Relaxed structures from a DFT study of these cases:
- Mo(C6H6)2 adsorbed on amorphous WO3 with 4.1 OH per nm² (a model of tungsten's native oxide)
- the reaction Mo(C6H6)2 → Mo(C6H6)* + C6H6 on amorphous WO3 with 4.1 OH per nm² (a model of tungsten's native oxide)
- the reaction O-H* + Mo(C6H6)2 → O-Mo(C6H6)(C6H6·H)* on amorphous WO3 with 4.1 OH per nm² (a model of tungsten's native oxide)
- the reaction Mo(C6H6)2 → C12H11Mo* + H* (by C-H scission) on amorphous WO3 with 4.1 OH per nm² (a model of tungsten's native oxide)

They can include metastable forms and reference structures, such as a clean host or a free molecule. Learned potentials proposed many of the starting structures, and made any amorphous part.

A slab (C6H12MoO75W24), relaxed in r2SCAN+rVV10 with the first 41 atoms held:
118
Lattice="13 0 0 -6.5 11.2583 0 0 0 32.5" pbc="T T F"
O 9.265 6.312 6
O 4.03 7.802 6.834
O 5.083 1.396 6.901
O 6.802 7.093 6.996
W 8.525 6.497 7.505
O 9.619 2.319 7.848
W 5.19 7.299 7.954
O -4.59 11.031 8.09
O 8.461 4.839 8.161
O -3.351 7.589 8.39
W 5.209 1.922 8.495
O -0.436 8.037 8.541
O 4.078 3.421 8.591
O 6.772 2.964 8.651
O 0 2.267 8.779
O 4.562 5.848 8.786
O 1.914 5.646 9.039
W 8.707 3.062 9.056
O 5.324 8.605 9.173
O 6.236 0.538 9.312
O -2.498 9.727 9.434
O 3.776 1.086 9.534
O 7.17 6.813 9.628
W -1.751 8.041 9.59
W 3.143 4.679 9.686
W -3.952 10.958 9.659
O -5.116 9.355 10.006
O -2.032 6.262 10.066
O 8.383 1.628 10.191
O 9.856 3.882 10.182
O 2.038 3.284 10.321
W 0.402 2.379 10.408
O 1.269 0.734 10.642
W 6.707 8.163 10.662
O -0.513 4.042 10.75
W 7.045 0.512 11.014
O 11.819 1.503 11.228
O 2.555 7.682 11.188
O 1.342 10.29 11.179
O 3.686 5.254 11.291
O -0.996 8.367 11.286
W -1.935 4.98 11.426
O 5.702 9.84 11.363
O 5.375 0.111 11.726
O 5.269 7.306 11.674
O -3.53 10.402 11.757
O 9.331 5.686 12.117
O 7.792 7.805 12.17
W 5.137 11.246 12.257
W 3.578 7.012 12.35
O 7.138 1.674 12.504
O 3.316 1.758 12.49
O -0.986 6.116 12.456
O 3.481 10.952 12.746
O 10.636 3.697 12.772
W 3.866 0.197 12.876
O 0.606 2.841 12.983
W -0.777 8.127 13.194
W 8.715 6.771 13.43
O 0.946 8.693 13.36
O 2.393 5.96 13.5
O -2.675 7.527 13.638
O 3.53 8.406 13.597
O -1.501 9.645 13.643
O 6.117 11.204 13.732
O 7.208 5.821 14.027
O 4.661 5.82 14.141
O 5.244 0.877 14.245
O 8.576 2.718 14.214
W 6.758 1.832 14.345
W 2.345 9.727 14.418
O -3.873 11.091 14.378
O 1.39 11.236 14.421
O 6.066 3.432 14.492
W 10.148 3.481 14.521
O 10.912 1.694 14.703
W 0.67 3.24 14.662
O 8.115 8.333 14.752
O 2.574 3.472 14.866
O -0.968 4.016 14.932
O -0.478 7.169 14.885
O 9.55 5.233 14.982
W 3.077 5.284 15.132
H -1.303 6.755 15.187
H 0.48 5.859 15.326
O 3.933 10.426 15.359
O 1.077 5.088 15.535
W 6.086 5.437 15.476
W -4.727 9.941 15.484
O 0.368 1.746 15.601
W 11.721 0.419 15.746
O 1.793 8.981 15.864
O 7.122 1.754 16.241
O 4.47 4.676 16.238
H 2.296 7.517 16.217
O 6.654 10.457 16.213
O 2.887 6.718 16.257
O 6.161 6.893 16.347
O 9.883 3.366 16.521
H 7.662 1.035 16.586
H 7.395 3.516 16.593
O 7.351 4.501 16.607
O -3.669 9.805 16.806
H 10.314 2.681 17.06
Mo 9.457 5.384 17.079
H -2.249 8.082 17.188
O 11.238 0.999 17.287
H -0.727 6.142 17.716
C -2.613 7.253 17.777
H -4.617 8.061 17.974
C -1.745 6.156 18.084
C -3.953 7.258 18.248
C -2.265 5.049 18.815
H -1.65 4.166 18.939
C 8.526 6.117 18.917
H 7.466 6.06 19.125
C 9.369 5.008 19.232
H 8.972 4.135 19.729

A slab (C6H12MoO75W24), relaxed in r2SCAN+rVV10 with the first 41 atoms held:
118
Lattice="13 0 0 -6.5 11.2583 0 0 0 32.5" pbc="T T F"
O 9.265 6.312 6
O 4.03 7.802 6.834
O 5.083 1.396 6.901
O 6.802 7.093 6.996
W 8.525 6.497 7.505
O 9.619 2.319 7.848
W 5.19 7.299 7.954
O -4.59 11.031 8.09
O 8.461 4.839 8.161
O -3.351 7.589 8.39
W 5.209 1.922 8.495
O -0.436 8.037 8.541
O 4.078 3.421 8.591
O 6.772 2.964 8.651
O 0 2.267 8.779
O 4.562 5.848 8.786
O 1.914 5.646 9.039
W 8.707 3.062 9.056
O 5.324 8.605 9.173
O 6.236 0.538 9.312
O -2.498 9.727 9.434
O 3.776 1.086 9.534
O 7.17 6.813 9.628
W -1.751 8.041 9.59
W 3.143 4.679 9.686
W -3.952 10.958 9.659
O -5.116 9.355 10.006
O -2.032 6.262 10.066
O 8.383 1.628 10.191
O 9.856 3.882 10.182
O 2.038 3.284 10.321
W 0.402 2.379 10.408
O 1.269 0.734 10.642
W 6.707 8.163 10.662
O -0.513 4.042 10.75
W 7.045 0.512 11.014
O 11.819 1.503 11.228
O 2.555 7.682 11.188
O 1.342 10.29 11.179
O 3.686 5.254 11.291
O -0.996 8.367 11.286
W -1.941 4.984 11.425
O 5.719 9.836 11.379
O 5.371 0.124 11.727
O 5.261 7.303 11.659
O -3.523 10.388 11.751
O 9.326 5.629 12.106
O 7.77 7.785 12.179
W 5.143 11.25 12.258
O -0.984 6.105 12.445
W 3.577 7.029 12.357
O 7.152 1.672 12.51
O 3.281 1.714 12.561
O 3.485 10.966 12.727
O 10.688 3.637 12.766
W 3.87 0.154 12.898
O 0.608 2.883 12.991
W -0.733 8.142 13.188
W 8.727 6.742 13.417
O 0.951 8.683 13.368
O 2.412 5.969 13.515
O -2.702 7.551 13.539
O 3.54 8.419 13.597
O -1.48 9.644 13.661
O 6.105 11.253 13.739
O 7.238 5.731 14.039
O 8.537 2.807 14.228
O 4.686 5.832 14.169
O 5.253 0.855 14.253
O 7.902 0.013 14.426
W 6.789 1.769 14.359
O -3.838 10.97 14.407
W 10.175 3.44 14.492
W 2.451 9.784 14.485
O 6.047 3.371 14.577
O 10.891 1.731 14.714
W 0.676 3.284 14.668
O -0.545 7.113 14.85
O 8.159 8.193 14.841
O 2.578 3.507 14.88
O -0.945 4.079 14.946
O 9.634 5.27 14.949
H -1.332 6.554 14.972
W 3.089 5.315 15.158
H 0.497 5.894 15.353
O 3.937 10.486 15.355
W 6.098 5.331 15.452
W -4.669 9.829 15.54
O 0.401 1.777 15.61
O 1.097 5.127 15.572
W 11.83 0.465 15.786
O 1.805 8.996 15.877
H 2.33 7.575 16.218
O 6.719 10.387 16.186
O 7.162 1.723 16.271
O 4.461 4.677 16.269
O 2.912 6.76 16.267
O 6.301 6.74 16.39
O 9.922 3.308 16.531
H 7.756 1.033 16.584
H 7.414 3.387 16.567
O 7.394 4.381 16.62
O -3.648 9.714 16.901
H 10.399 2.639 17.052
Mo 9.337 5.213 17.094
H -2.342 7.901 17.077
O 11.321 0.99 17.336
H -0.773 6.007 17.666
C -2.684 7.088 17.7
C -1.778 6.026 18.068
H -4.605 7.999 18.135
C -3.956 7.161 18.335
C -2.235 4.984 18.88
C 8.558 6.052 19.035
H -1.585 4.136 19.066
C 9.403 4.91 19.284
H 7.524 6.031 19.356
H 9.037 4.063 19.845

A slab (C12H18MoO75W24, net moment 1.3 μB), relaxed in r2SCAN+rVV10 with the first 41 atoms held:
130
Lattice="13 0 0 -6.5 11.2583 0 0 0 32.5" pbc="T T F"
O 9.265 6.312 6
O 4.03 7.802 6.834
O 5.082 1.396 6.901
O 6.802 7.093 6.996
W 8.525 6.497 7.505
O 9.619 2.319 7.848
W 5.19 7.299 7.954
O -4.59 11.031 8.09
O 8.461 4.839 8.161
O -3.351 7.589 8.39
W 5.209 1.922 8.495
O -0.436 8.037 8.542
O 4.078 3.421 8.591
O 6.772 2.964 8.651
O 0 2.267 8.779
O 4.562 5.848 8.786
O 1.914 5.646 9.039
W 8.707 3.062 9.056
O 5.324 8.605 9.173
O 6.236 0.538 9.312
O -2.498 9.728 9.434
O 3.776 1.086 9.534
O 7.17 6.813 9.628
W -1.751 8.041 9.59
W 3.144 4.679 9.686
W -3.952 10.958 9.659
O -5.116 9.355 10.006
O -2.032 6.262 10.066
O 8.383 1.628 10.191
O 9.856 3.882 10.182
O 2.038 3.284 10.321
W 0.402 2.379 10.408
O 1.269 0.734 10.642
W 6.707 8.163 10.662
O -0.513 4.042 10.75
W 7.045 0.512 11.014
O 11.819 1.503 11.228
O 2.555 7.682 11.188
O 1.342 10.29 11.179
O 3.686 5.254 11.292
O -0.996 8.367 11.286
O 5.693 9.83 11.34
W -1.92 4.941 11.425
O 5.267 7.296 11.647
O 5.374 0.183 11.758
O -3.505 10.374 11.789
O 9.231 5.713 11.999
O 7.724 7.864 12.219
W 5.121 11.242 12.226
W 3.583 7.008 12.342
O -0.997 6.108 12.435
O 7.243 1.658 12.541
O 3.233 1.669 12.659
O 3.468 10.963 12.735
O 10.644 3.743 12.794
W 3.881 0.124 12.945
O 0.629 2.85 12.908
W -0.714 8.155 13.157
W 8.761 6.777 13.346
O -2.722 7.699 13.36
O 1.001 8.671 13.358
O 2.396 5.993 13.518
O 3.572 8.422 13.582
O 12.61 0.006 13.682
O -1.372 9.682 13.681
O 4.682 5.828 14.138
O 7.267 5.839 14.07
O 5.288 0.895 14.279
W 6.788 1.84 14.35
O 8.627 2.855 14.384
O 6.09 3.438 14.439
W 2.428 9.749 14.437
O 1.438 11.234 14.448
O -3.716 10.879 14.527
W 0.728 3.249 14.587
O 9.723 5.458 14.576
W 10.161 3.668 14.663
O 10.928 1.779 14.772
O 2.61 3.489 14.783
H -1.306 6.434 14.791
O -0.598 7.1 14.792
O -0.897 4.066 14.868
O 8.274 8.147 14.904
W 3.117 5.299 15.131
O 3.975 10.451 15.346
H 0.512 5.808 15.417
O 0.438 1.77 15.548
W 6.128 5.443 15.49
O 1.123 5.051 15.583
W -4.631 9.771 15.628
W 11.783 0.472 15.701
O 1.843 8.954 15.855
O 6.722 10.421 16.082
O 4.471 4.659 16.223
H 2.367 7.545 16.184
O 7.149 1.755 16.251
O 2.905 6.707 16.297
O 6.152 6.912 16.341
H -2.666 6.436 16.448
H 7.795 1.113 16.563
H 7.323 3.496 16.625
O 10.068 3.657 16.553
O 7.212 4.474 16.659
H -2.408 4.217 17.146
H -0.817 7.991 17.089
O -3.741 9.631 17.075
O 11.425 0.904 17.31
H -0.263 3.639 17.448
C -2.575 6.786 17.468
C -1.541 7.679 17.831
H 1.376 5.421 18.102
H 8.697 5.657 18.127
C -0.273 4.047 18.449
C -3.524 6.35 18.425
C 0.664 5.043 18.824
H 11.047 2.83 19.065
Mo -1.416 5.871 19.241
C -1.459 8.147 19.162
C -1.242 3.586 19.376
H -0.662 8.82 19.449
C -3.437 6.818 19.757
C 0.637 5.571 20.14
C -2.408 7.72 20.125
H 1.336 6.348 20.422
H 8.854 6.473 20.498
C -1.272 4.121 20.687
C -0.33 5.111 21.072
H -2.332 8.064 21.148
H -2.027 3.792 21.389
H -0.367 5.536 22.066

A slab (C12H18MoO75W24), relaxed in r2SCAN+rVV10 with the first 41 atoms held:
130
Lattice="13 0 0 -6.5 11.2583 0 0 0 32.5" pbc="T T F"
O 9.265 6.312 6
O 4.03 7.802 6.834
O 5.082 1.396 6.901
O 6.802 7.093 6.996
W 8.525 6.497 7.505
O 9.619 2.319 7.848
W 5.19 7.299 7.954
O -4.59 11.031 8.09
O 8.461 4.839 8.161
O -3.351 7.589 8.39
W 5.209 1.922 8.495
O -0.436 8.037 8.542
O 4.078 3.421 8.591
O 6.772 2.964 8.651
O 0 2.267 8.779
O 4.562 5.848 8.786
O 1.914 5.646 9.039
W 8.707 3.062 9.056
O 5.324 8.605 9.173
O 6.236 0.538 9.312
O -2.498 9.728 9.434
O 3.776 1.086 9.534
O 7.17 6.813 9.628
W -1.751 8.041 9.59
W 3.144 4.679 9.686
W -3.952 10.958 9.659
O -5.116 9.355 10.006
O -2.032 6.262 10.066
O 8.383 1.628 10.191
O 9.856 3.882 10.182
O 2.038 3.284 10.321
W 0.402 2.379 10.408
O 1.269 0.734 10.642
W 6.707 8.163 10.662
O -0.513 4.042 10.75
W 7.045 0.512 11.014
O 11.819 1.503 11.228
O 2.555 7.682 11.188
O 1.342 10.29 11.179
O 3.686 5.254 11.292
O -0.996 8.367 11.286
O 5.704 9.847 11.325
W -1.919 4.936 11.43
O 5.278 7.311 11.657
O 5.38 0.181 11.772
O -3.51 10.39 11.812
O 9.241 5.713 12.031
O 7.753 7.868 12.199
W 5.149 11.244 12.235
W 3.584 6.994 12.332
O -1.002 6.115 12.441
O 7.228 1.698 12.512
O 3.27 1.669 12.722
O 3.497 10.943 12.728
O 10.651 3.736 12.785
O 0.662 2.852 12.874
W 3.9 0.108 12.973
W -0.713 8.135 13.171
W 8.737 6.79 13.351
O -2.727 7.674 13.445
O 0.997 8.657 13.357
O 2.379 6.008 13.527
O 3.566 8.41 13.589
O -1.381 9.671 13.666
O 6.155 11.213 13.692
O 4.671 5.817 14.129
O 7.259 5.819 14.052
O 5.342 0.872 14.312
W 6.834 1.842 14.327
O 8.635 2.885 14.322
W 2.443 9.743 14.42
O 1.466 11.247 14.399
O 6.079 3.417 14.469
W 0.731 3.267 14.553
O -3.683 10.873 14.579
O 10.963 1.755 14.654
W 10.164 3.708 14.67
O 9.689 5.448 14.662
O 2.614 3.504 14.796
O -0.891 4.078 14.802
O -0.576 7.141 14.835
O 8.13 8.194 14.809
H -1.382 6.632 15.011
W 3.095 5.325 15.133
O 3.992 10.459 15.346
H 0.49 5.806 15.436
O 0.453 1.786 15.508
W 6.118 5.43 15.474
W 11.783 0.495 15.648
O 1.112 5.055 15.59
W -4.67 9.761 15.619
O 1.858 8.993 15.858
O 6.731 10.482 16.148
O 7.251 1.752 16.24
O 4.459 4.678 16.235
H 2.353 7.568 16.204
H 4.172 2.231 16.303
O 2.901 6.735 16.292
O 6.144 6.895 16.334
H 7.998 1.191 16.475
O 10.168 3.472 16.536
H 7.355 3.49 16.562
O 7.208 4.461 16.644
H 10.616 2.739 17.001
O -3.78 9.451 17.039
H 5.57 0.352 17.15
O 11.375 1.059 17.226
C 3.849 1.656 17.16
H 2.056 2.836 17.474
C 4.64 0.59 17.648
C 2.645 1.999 17.822
H 5.482 4.764 18.476
C -2.267 11.128 18.794
H 7.196 3.025 18.928
C 2.227 1.269 18.962
H -1.656 10.318 19.167
C 5.368 4.112 19.329
Mo 4.325 2.083 19.37
C 3.025 0.206 19.45
H 1.31 1.539 19.469
C 6.343 3.116 19.587
H 3.463 4.952 19.929
C 4.22 4.212 20.153
H -3.783 10.917 20.331
C 6.174 2.221 20.675
H 6.906 1.447 20.858
C 4.046 3.319 21.243
C 5.026 2.324 21.505
H 3.159 3.379 21.858
H 4.884 1.627 22.32

A slab (C12H18MoO75W24), relaxed in r2SCAN+rVV10 with the first 41 atoms held:
130
Lattice="13 0 0 -6.5 11.2583 0 0 0 32.5" pbc="T T F"
O 9.265 6.312 6
O 4.03 7.802 6.834
O 5.082 1.396 6.901
O 6.802 7.093 6.996
W 8.525 6.497 7.505
O 9.619 2.319 7.848
W 5.19 7.299 7.954
O -4.59 11.031 8.09
O 8.461 4.839 8.161
O -3.351 7.589 8.39
W 5.209 1.922 8.495
O -0.436 8.037 8.542
O 4.078 3.421 8.591
O 6.772 2.964 8.651
O 0 2.267 8.779
O 4.562 5.848 8.786
O 1.914 5.646 9.039
W 8.707 3.062 9.056
O 5.324 8.605 9.173
O 6.236 0.538 9.312
O -2.498 9.728 9.434
O 3.776 1.086 9.534
O 7.17 6.813 9.628
W -1.751 8.041 9.59
W 3.144 4.679 9.686
W -3.952 10.958 9.659
O -5.116 9.355 10.006
O -2.032 6.262 10.066
O 8.383 1.628 10.191
O 9.856 3.882 10.182
O 2.038 3.284 10.321
W 0.402 2.379 10.408
O 1.269 0.734 10.642
W 6.707 8.163 10.662
O -0.513 4.042 10.75
W 7.045 0.512 11.014
O 11.819 1.503 11.228
O 2.555 7.682 11.188
O 1.342 10.29 11.179
O 3.686 5.254 11.292
O -0.996 8.367 11.286
O 5.692 9.837 11.338
W -1.962 4.964 11.478
O 5.266 7.292 11.649
O 5.385 0.189 11.771
O -3.49 10.384 11.788
O 9.348 5.715 12.078
O 7.765 7.826 12.144
W 5.13 11.24 12.233
O -0.963 6.121 12.441
W 3.585 7.023 12.354
O 7.24 1.703 12.502
O 3.477 10.944 12.721
O 3.244 1.616 12.792
O 10.75 3.694 12.827
O 0.652 2.857 12.933
W 3.905 0.059 12.996
W -0.704 8.123 13.165
W 8.751 6.868 13.427
O -2.663 7.703 13.421
O 1.027 8.634 13.36
O 2.399 5.975 13.494
O 3.592 8.421 13.584
O -1.303 9.693 13.664
O 6.129 11.218 13.688
O 4.676 5.831 14.123
O 7.281 5.838 14.054
O 5.365 0.896 14.314
W 6.832 1.906 14.308
O 8.631 2.933 14.279
O 6.056 3.463 14.408
W 2.405 9.736 14.423
O 1.455 11.241 14.41
W 0.737 3.231 14.616
O -3.637 10.734 14.568
O 10.921 1.726 14.69
W 10.17 3.727 14.673
O 9.731 5.466 14.682
O 8.186 8.273 14.703
O 2.621 3.48 14.835
O -0.89 4.022 14.918
O -0.566 7.143 14.852
H -1.366 6.612 15
W 3.11 5.307 15.127
O 3.968 10.426 15.336
H 0.502 5.812 15.394
O 0.45 1.717 15.53
W 6.127 5.489 15.473
W 11.758 0.466 15.642
O 1.124 5.063 15.559
W -4.655 9.773 15.745
O 1.816 8.982 15.859
H 3.853 1.205 15.954
O 6.684 10.351 16.101
O 7.303 1.844 16.209
O 4.476 4.695 16.228
O 2.907 6.742 16.247
H 2.328 7.554 16.187
O 6.138 6.978 16.285
H 8.211 1.564 16.384
O 10.09 3.426 16.544
H 7.326 3.542 16.577
O 7.197 4.518 16.64
H 0.152 10.816 16.573
H -1.194 8.746 16.841
C 3.478 1.075 16.96
H 10.618 2.754 17.009
O -4 8.556 17.048
O 11.385 0.977 17.243
C -3.886 11.237 17.256
C -0.145 10.497 17.561
H 4.592 2.782 17.705
C -0.931 9.332 17.713
H -3.573 8.993 17.802
C 3.91 1.981 17.962
H 7.253 0.938 18.563
C -4.335 11.112 18.611
Mo -2.063 11.114 18.615
C 6.697 0.021 18.694
H -5.015 10.311 18.881
C -1.394 8.954 19.001
H -2.007 8.069 19.116
C 3.475 1.811 19.3
C 2.59 0.752 19.622
C -0.259 10.9 19.983
H 3.833 2.476 20.075
C -1.06 9.74 20.136
H 2.263 0.613 20.645
H 6.476 0.256 20.842
H -1.442 9.47 21.111
